Relaxed structures: I-42m Cu2WS4(001) on P4/n SrBr2(001)

5 cells of Cu2WS4(001) on 1 of SrBr2(001), with [2-10] along [100]; the film is strained by −3.9% and −3.9% in the plane and +4.9% along its normal. The learned potential PET-MAD placed the film on the substrate, for up to three pairs of terminations. DFT then relaxed up to 6 Å on each side of the interface, with the rest of the substrate held and the rest of the film rigid, and the same atoms of each slab alone.

The interface (60 Br, 40 Cu, 80 S, 30 Sr and 20 W atoms), relaxed in r2SCAN+rVV10:
230
Lattice="11.5981 0 0 0 11.5981 0 0 0 56" pbc="T T F"
Br 5.801 5.802 7.186
Br 10.686 3.169 8.436
Br 2.405 4.818 8.406
Br 9.191 6.784 8.401
Br 0.916 8.433 8.441
Sr 7.628 4.191 9.022
Sr 3.972 7.41 9.023
Sr 1.851 1.99 9.366
Sr 9.742 9.612 9.372
Br 8.168 1.005 10.043
Sr 0 5.803 9.97
Br 3.433 10.596 10.04
Br 4.79 2.443 10.103
Br 6.806 9.158 10.104
Br 0.001 -0.001 10.731
Br 5.799 5.8 10.875
Br 9.154 4.769 11.706
Br 2.442 6.83 11.708
Sr 5.798 0.004 11.834
Br 0.994 3.408 11.862
Br 10.605 8.193 11.864
Sr 9.836 1.864 12.6
Sr 1.763 9.741 12.601
Sr 3.95 4.086 12.653
Sr 7.644 7.516 12.655
Br 3.352 1.089 13.492
Br 6.888 2.447 13.492
Br 4.71 9.151 13.492
Br 8.246 10.509 13.492
Br 0 0 14.395
Br 5.799 5.799 14.395
Br 10.509 3.352 15.298
Br 2.447 4.71 15.298
Br 9.151 6.888 15.298
Br 1.089 8.246 15.298
Sr 1.881 1.719 16.177
Sr 7.518 3.919 16.177
Sr 4.08 7.68 16.177
Sr 9.717 9.879 16.177
Sr 0 5.799 16.934
Br 8.212 1.022 17.182
Br 4.777 2.413 17.182
Br 6.821 9.185 17.182
Br 3.386 10.576 17.182
Br 0 0 17.938
Br 5.799 5.799 17.938
Br 1.022 3.386 18.693
Br 9.185 4.777 18.693
Br 2.413 6.821 18.693
Br 10.576 8.212 18.693
Sr 5.799 0 18.941
Sr 9.879 1.881 19.699
Sr 3.919 4.08 19.699
Sr 7.68 7.518 19.699
Sr 1.719 9.717 19.699
Br 3.352 1.089 20.577
Br 6.888 2.447 20.577
Br 4.71 9.151 20.577
Br 8.246 10.509 20.577
Br 0 0 21.48
Br 5.799 5.799 21.48
Br 10.509 3.352 22.383
Br 2.447 4.71 22.383
Br 9.151 6.888 22.383
Br 1.089 8.246 22.383
Sr 1.855 1.749 23.212
Sr 9.745 9.859 23.211
Sr 7.53 3.963 23.299
Sr 4.067 7.637 23.296
Sr 11.597 5.798 24.047
Br 8.203 1.017 24.07
Br 4.773 2.47 24.092
Br 6.819 9.146 24.075
Br 3.397 10.593 24.057
Br 0 0.014 24.873
Br 5.8 5.804 25.273
Sr 5.796 0.006 25.814
Br 1.04 3.368 25.816
Br 9.239 4.789 25.838
Br 2.356 6.815 25.835
Br 10.561 8.238 25.798
Sr 1.859 9.892 26.643
Sr 9.74 1.715 26.672
Sr 3.968 3.816 26.72
Sr 7.632 7.81 26.688
Br 3.401 0.937 27.432
Br 6.771 2.571 27.382
Br 4.821 9.029 27.374
Br 8.199 10.673 27.417
Br 11.568 11.542 28.24
S 4.67 3.469 30.114
S 8.265 4.562 30.129
S 3.561 6.895 30.111
S 7.092 8.139 30.122
S 9.352 1.176 30.23
S 0.077 5.826 30.173
S 10.555 9.21 30.241
S 5.895 11.531 30.174
S 1.286 2.248 30.27
S 2.423 10.449 30.276
Cu 6.46 4.038 31.394
W 4.144 5.202 31.449
Cu 5.325 7.513 31.403
Cu 7.587 0.581 31.531
W 8.782 2.893 31.526
Cu 9.955 5.194 31.514
Cu 1.841 6.367 31.508
W 11.114 7.503 31.548
W 6.488 9.832 31.476
W 1.845 0.554 31.598
Cu 11.104 1.714 31.587
Cu 3.018 2.871 31.577
Cu 8.792 8.662 31.55
Cu 0.676 9.829 31.596
Cu 4.18 11.011 31.57
S 5.864 5.764 32.747
S 7.048 2.358 32.825
S 4.813 9.224 32.819
S 8.151 10.408 32.849
S 3.556 1.125 32.925
S 10.461 3.456 32.889
S 2.502 4.663 32.855
S 9.413 6.931 32.877
S 1.217 8.052 32.892
S 0.137 11.589 32.923
S 5.882 0.029 35.414
S 9.393 1.089 35.421
S 1.242 2.349 35.414
S 4.753 3.408 35.421
S 8.201 4.669 35.414
S 0.114 5.728 35.421
S 3.562 6.988 35.414
S 7.073 8.048 35.421
S 10.521 9.308 35.414
S 2.434 10.367 35.421
Cu 7.636 0.556 36.76
W 5.317 1.716 36.761
Cu 11.12 1.714 36.758
Cu 2.997 2.876 36.76
W 0.678 4.035 36.761
Cu 6.481 4.033 36.758
Cu 9.956 5.195 36.76
Cu 1.841 6.353 36.758
W 7.637 6.355 36.761
Cu 5.317 7.515 36.76
W 2.998 8.674 36.761
Cu 8.8 8.672 36.758
Cu 0.678 9.834 36.76
Cu 4.161 10.992 36.758
W 9.956 10.994 36.761
S 3.626 1.149 38.101
S 7.008 2.278 38.103
S 10.585 3.468 38.101
S 2.369 4.598 38.103
S 5.946 5.788 38.101
S 9.328 6.918 38.103
S 1.306 8.107 38.101
S 4.688 9.237 38.103
S 8.265 10.427 38.101
S 0.049 11.557 38.103
S 9.361 1.189 40.713
S 1.274 2.249 40.721
S 4.722 3.509 40.713
S 8.233 4.568 40.721
S 0.083 5.828 40.713
S 3.594 6.888 40.721
S 7.042 8.148 40.713
S 10.553 9.207 40.721
S 2.402 10.468 40.713
S 5.913 11.527 40.721
W 1.838 0.556 42.06
Cu 7.64 0.554 42.058
Cu 11.116 1.716 42.06
Cu 3.001 2.873 42.058
W 8.797 2.875 42.06
Cu 6.477 4.035 42.06
W 4.157 5.195 42.06
Cu 9.96 5.193 42.058
Cu 1.837 6.355 42.06
Cu 5.321 7.513 42.058
W 11.116 7.515 42.06
Cu 8.796 8.675 42.06
Cu 0.681 9.832 42.058
W 6.477 9.834 42.06
Cu 4.157 10.994 42.06
S 3.529 1.119 43.403
S 7.105 2.308 43.401
S 10.487 3.438 43.403
S 2.466 4.628 43.401
S 5.848 5.758 43.403
S 9.425 6.948 43.401
S 1.209 8.078 43.403
S 4.786 9.267 43.401
S 8.168 10.397 43.403
S 0.146 11.587 43.401
S 5.88 0.026 46.05
S 1.24 2.345 46.05
S 8.199 4.665 46.05
S 3.56 6.984 46.05
S 10.519 9.304 46.05
S 9.394 1.081 46.05
S 4.754 3.401 46.05
S 0.115 5.721 46.05
S 7.074 8.04 46.05
S 2.435 10.36 46.05
Cu 7.638 0.556 47.384
W 5.317 1.713 47.401
Cu 11.115 1.714 47.383
Cu 2.999 2.875 47.384
W 0.678 4.033 47.401
Cu 6.476 4.033 47.383
Cu 9.958 5.195 47.384
Cu 1.836 6.353 47.383
W 7.637 6.353 47.401
Cu 5.318 7.515 47.384
W 2.998 8.672 47.401
Cu 8.795 8.673 47.383
Cu 0.679 9.834 47.384
Cu 4.156 10.992 47.383
W 9.957 10.992 47.401
S 3.62 1.147 48.735
S 7.013 2.278 48.735
S 10.579 3.466 48.735
S 2.374 4.598 48.735
S 5.939 5.786 48.735
S 9.333 6.917 48.735
S 1.3 8.106 48.735
S 4.694 9.237 48.735
S 8.259 10.425 48.735
S 0.055 11.557 48.735

The strained slab of I-42m Cu2WS4(001) alone (40 Cu, 80 S and 20 W atoms), relaxed in r2SCAN+rVV10:
140
Lattice="11.5981 0 0 0 11.5981 0 0 0 32" pbc="T T F"
S 9.363 1.192 6.675
S 1.274 2.264 6.676
S 4.723 3.511 6.675
S 8.233 4.583 6.676
S 0.084 5.831 6.675
S 3.594 6.903 6.676
S 7.043 8.151 6.675
S 10.553 9.222 6.676
S 2.404 10.47 6.675
S 5.914 11.542 6.676
W 1.839 0.569 8.011
Cu 7.643 0.566 8.027
Cu 11.12 1.735 8.026
Cu 3.004 2.886 8.027
W 8.798 2.889 8.011
Cu 6.481 4.054 8.026
W 4.158 5.208 8.011
Cu 9.963 5.205 8.027
Cu 1.841 6.374 8.026
Cu 5.323 7.525 8.027
W 11.117 7.528 8.011
Cu 8.8 8.694 8.026
Cu 0.684 9.845 8.027
W 6.478 9.848 8.011
Cu 4.161 11.013 8.026
S 0.15 0.007 9.359
S 3.525 1.131 9.365
S 7.109 2.326 9.359
S 10.483 3.451 9.365
S 2.469 4.646 9.359
S 5.844 5.77 9.365
S 9.428 6.966 9.359
S 1.205 8.09 9.365
S 4.789 9.285 9.359
S 8.164 10.409 9.365
S 5.877 0.043 12.004
S 9.388 1.103 12.011
S 1.238 2.363 12.004
S 4.749 3.422 12.011
S 8.197 4.682 12.004
S 0.11 5.742 12.011
S 3.558 7.002 12.004
S 7.069 8.061 12.011
S 10.516 9.322 12.004
S 2.429 10.381 12.011
Cu 11.115 1.727 13.348
Cu 6.476 4.047 13.348
Cu 1.837 6.367 13.348
Cu 8.796 8.686 13.348
Cu 4.156 11.006 13.348
Cu 7.632 0.57 13.35
W 5.313 1.729 13.351
Cu 2.993 2.889 13.35
W 0.673 4.049 13.351
Cu 9.951 5.209 13.35
W 7.632 6.369 13.351
Cu 5.312 7.529 13.35
W 2.993 8.688 13.351
Cu 0.673 9.848 13.35
W 9.952 11.008 13.351
S 3.621 1.162 14.691
S 7.003 2.292 14.694
S 10.58 3.482 14.691
S 2.364 4.612 14.694
S 5.941 5.801 14.691
S 9.323 6.931 14.694
S 1.302 8.121 14.691
S 4.684 9.251 14.694
S 8.261 10.441 14.691
S 0.045 11.571 14.694
S 9.357 1.203 17.304
S 1.27 2.262 17.311
S 4.717 3.522 17.304
S 8.228 4.582 17.311
S 0.078 5.842 17.304
S 3.589 6.902 17.311
S 7.037 8.162 17.304
S 10.548 9.221 17.311
S 2.398 10.481 17.304
S 5.909 11.541 17.311
Cu 7.636 0.568 18.648
Cu 2.996 2.887 18.648
Cu 9.955 5.207 18.648
Cu 5.316 7.526 18.648
Cu 0.677 9.846 18.648
W 1.833 0.569 18.651
Cu 11.111 1.73 18.65
W 8.792 2.889 18.651
Cu 6.472 4.049 18.65
W 4.153 5.209 18.651
Cu 1.833 6.369 18.65
W 11.112 7.528 18.651
Cu 8.792 8.688 18.65
W 6.472 9.848 18.651
Cu 4.152 11.008 18.65
S 0.142 0.003 19.991
S 3.524 1.132 19.994
S 7.101 2.322 19.991
S 10.483 3.452 19.994
S 2.462 4.642 19.991
S 5.844 5.772 19.994
S 9.42 6.961 19.991
S 1.204 8.091 19.994
S 4.781 9.281 19.991
S 8.163 10.411 19.994
S 5.875 0.039 22.64
S 9.389 1.095 22.64
S 1.236 2.359 22.64
S 4.75 3.415 22.64
S 8.194 4.679 22.64
S 0.111 5.734 22.64
S 3.555 6.998 22.64
S 7.069 8.054 22.64
S 10.514 9.318 22.64
S 2.43 10.373 22.64
Cu 7.633 0.569 23.974
W 5.313 1.727 23.991
Cu 11.11 1.727 23.974
Cu 2.994 2.889 23.974
W 0.673 4.047 23.991
Cu 6.471 4.047 23.974
Cu 9.953 5.209 23.974
Cu 1.832 6.367 23.974
W 7.632 6.366 23.991
Cu 5.314 7.528 23.974
W 2.993 8.686 23.991
Cu 8.79 8.686 23.974
Cu 0.675 9.848 23.974
Cu 4.151 11.006 23.974
W 9.952 11.006 23.991
S 3.615 1.161 25.325
S 7.009 2.292 25.325
S 10.574 3.48 25.325
S 2.37 4.612 25.325
S 5.935 5.8 25.325
S 9.329 6.931 25.325
S 1.296 8.119 25.325
S 4.689 9.251 25.325
S 8.254 10.439 25.325
S 0.05 11.57 25.325
